Relaxed crystal structures

TiSi2P4 (R3m), relaxed in r2SCAN:
{"group": "R3m", "cell": {"a": 3.549, "c": 38.329}, "sites": [["Ti", "3a", 0, 0, 0], ["P", "3a", 0, 0, 0.3701], ["P", "3a", 0, 0, 0.2966], ["Si", "3a", 0, 0, 0.4287], ["Si", "3a", 0, 0, 0.2381], ["P", "3a", 0, 0, 0.1208], ["P", "3a", 0, 0, 0.8792]]}

CrSi2P4 (R3m), relaxed in r2SCAN:
{"group": "R3m", "cell": {"a": 3.457, "c": 38.113}, "sites": [["Cr", "3a", 0, 0, 0], ["P", "3a", 0, 0, 0.3676], ["P", "3a", 0, 0, 0.2991], ["Si", "3a", 0, 0, 0.4268], ["Si", "3a", 0, 0, 0.2399], ["P", "3a", 0, 0, 0.12], ["P", "3a", 0, 0, 0.88]]}

SiP (R3m), relaxed in r2SCAN:
{"group": "R3m", "cell": {"a": 3.519, "c": 24.011}, "sites": [["Si", "3a", 0, 0, 0.0496], ["Si", "3a", 0, 0, 0.9511], ["P", "3a", 0, 0, 0.4244], ["P", "3a", 0, 0, 0.2429]]}

TiSi10P12 (P3m1), relaxed in r2SCAN:
{"group": "P3m1", "cell": {"a": 3.527, "c": 44.698}, "sites": [["Ti", "1a", 0, 0, 0], ["P", "1b", "1/3", "2/3", 0.0317], ["P", "1b", "1/3", "2/3", 0.9682], ["Si", "1b", "1/3", "2/3", 0.0818], ["Si", "1b", "1/3", "2/3", 0.9181], ["P", "1a", 0, 0, 0.1039], ["P", "1a", 0, 0, 0.896], ["P", "1b", "1/3", "2/3", 0.1837], ["P", "1b", "1/3", "2/3", 0.281], ["Si", "1c", "2/3", "1/3", 0.2059], ["Si", "1c", "2/3", "1/3", 0.2588], ["P", "1c", "2/3", "1/3", 0.362], ["P", "1c", "2/3", "1/3", 0.4594], ["Si", "1a", 0, 0, 0.3842], ["Si", "1a", 0, 0, 0.4372], ["P", "1a", 0, 0, 0.5405], ["P", "1a", 0, 0, 0.6379], ["Si", "1b", "1/3", "2/3", 0.5628], ["Si", "1b", "1/3", "2/3", 0.6157], ["P", "1b", "1/3", "2/3", 0.7189], ["P", "1b", "1/3", "2/3", 0.8163], ["Si", "1c", "2/3", "1/3", 0.7412], ["Si", "1c", "2/3", "1/3", 0.7941]]}

WSiP3 (R3m), relaxed in r2SCAN:
{"group": "R3m", "cell": {"a": 3.426, "c": 54.047}, "sites": [["W", "3a", 0, 0, 0.0467], ["W", "3a", 0, 0, 0.954], ["P", "3a", 0, 0, 0.3539], ["P", "3a", 0, 0, 0.3135], ["P", "3a", 0, 0, 0.4065], ["P", "3a", 0, 0, 0.2609], ["Si", "3a", 0, 0, 0.4481], ["Si", "3a", 0, 0, 0.2193], ["P", "3a", 0, 0, 0.1336], ["P", "3a", 0, 0, 0.8671]]}

Si3P4 (I-42m), relaxed in LAK:
{"group": "I-42m", "cell": {"a": 5.157, "c": 10.328}, "sites": [["Si", "2b", 0, 0, 0.5], ["Si", "4d", 0, 0.5, 0.25], ["P", "8i", 0.2401, 0.2401, 0.1184]]}

Ge2SiP4 (I-42m), relaxed in LAK:
{"group": "I-42m", "cell": {"a": 5.324, "c": 10.4}, "sites": [["Si", "2b", 0, 0, 0.5], ["Ge", "4d", 0, 0.5, 0.25], ["P", "8i", 0.2415, 0.2415, 0.1116]]}

Si3P4 (Pmn21), relaxed in LAK:
{"group": "Pmn2_1", "cell": {"a": 7.278, "b": 6.329, "c": 6.045}, "sites": [["Si", "2a", 0, 0.1758, 0.5], ["Si", "4b", 0.2516, 0.3375, 0.0023], ["P", "2a", 0, 0.8407, 0.3664], ["P", "2a", 0, 0.1645, 0.8761], ["P", "4b", 0.2601, 0.3272, 0.3797]]}
